Relaxed crystal structures

Mg4PdGa3 (Pmm2), relaxed in r2SCAN:
{"group": "Pmm2", "cell": {"a": 3.265, "b": 4.308, "c": 10.356}, "sites": [["Mg", "1a", 0, 0, 0], ["Mg", "1b", 0, 0.5, 0.3386], ["Mg", "1c", 0.5, 0, 0.5233], ["Mg", "1d", 0.5, 0.5, 0.8274], ["Pd", "1a", 0, 0, 0.7396], ["Ga", "1b", 0, 0.5, 0.6043], ["Ga", "1c", 0.5, 0, 0.247], ["Ga", "1d", 0.5, 0.5, 0.1011]]}

Y2Pd5Ga5 (Pmmm), relaxed in r2SCAN:
{"group": "Pmmm", "cell": {"a": 4.279, "b": 5.263, "c": 9.256}, "sites": [["Y", "1a", 0, 0, 0], ["Y", "1g", 0, 0.5, 0.5], ["Pd", "1d", 0.5, 0, 0.5], ["Pd", "2q", 0, 0, 0.3119], ["Pd", "2r", 0, 0.5, 0.1636], ["Ga", "1f", 0.5, 0.5, 0], ["Ga", "4v", 0.5, 0.2543, 0.2621]]}

Li4Pd3Ga (Immm), relaxed in r2SCAN:
{"group": "Immm", "cell": {"a": 2.94, "b": 4.337, "c": 17.363}, "sites": [["Li", "4i", 0, 0, 0.2481], ["Li", "4j", 0.5, 0, 0.1197], ["Pd", "2a", 0, 0, 0], ["Pd", "4j", 0.5, 0, 0.3756], ["Ga", "2c", 0.5, 0.5, 0]]}

Li4Pd3Ga (R-3m), relaxed in r2SCAN:
{"group": "R-3m", "cell": {"a": 8.425, "c": 5.259}, "sites": [["Ga", "3a", 0, 0, 0], ["Li", "3b", 0, 0, 0.5], ["Li", "9e", 0.5, 0, 0], ["Pd", "9d", 0.5, 0, 0.5]]}

Li4Pd3Ga (Im-3m), relaxed in r2SCAN:
{"group": "Im-3m", "cell": {"a": 5.933}, "sites": [["Ga", "2a", 0, 0, 0], ["Pd", "6b", 0, 0.5, 0.5], ["Li", "8c", 0.25, 0.25, 0.25]]}

Sc5Pd2Ga5 (Immm), relaxed in r2SCAN:
{"group": "Immm", "cell": {"a": 4.31, "b": 8.754, "c": 11.664}, "sites": [["Sc", "2a", 0, 0, 0], ["Sc", "8l", 0, 0.3062, 0.145], ["Pd", "4j", 0.5, 0, 0.16], ["Ga", "2c", 0.5, 0.5, 0], ["Ga", "4h", 0, 0.2928, 0.5], ["Ga", "4i", 0, 0, 0.2713]]}

Sc5Pd2Ga5 (Immm), relaxed in PBEsol:
{"group": "Immm", "cell": {"a": 4.292, "b": 8.683, "c": 11.537}, "sites": [["Sc", "2a", 0, 0, 0], ["Sc", "8l", 0, 0.3062, 0.1456], ["Pd", "4j", 0.5, 0, 0.159], ["Ga", "2c", 0.5, 0.5, 0], ["Ga", "4h", 0, 0.2915, 0.5], ["Ga", "4i", 0, 0, 0.2708]]}

TbMgGa3 (Cmcm), relaxed in r2SCAN:
{"group": "Cmcm", "cell": {"a": 4.123, "b": 24.025, "c": 4.146}, "sites": [["Tb", "4c", 0, 0.0763, 0.25], ["Mg", "4c", 0, 0.7942, 0.25], ["Ga", "4c", 0, 0.3745, 0.25], ["Ga", "4c", 0, 0.475, 0.25], ["Ga", "4c", 0, 0.6814, 0.25]]}

TbMgGa3 (I-4m2), relaxed in r2SCAN:
{"group": "I-4m2", "cell": {"a": 4.165, "c": 11.34}, "sites": [["Tb", "2a", 0, 0, 0], ["Mg", "2c", 0, 0.5, 0.25], ["Ga", "2d", 0, 0.5, 0.75], ["Ga", "4e", 0, 0, 0.3937]]}
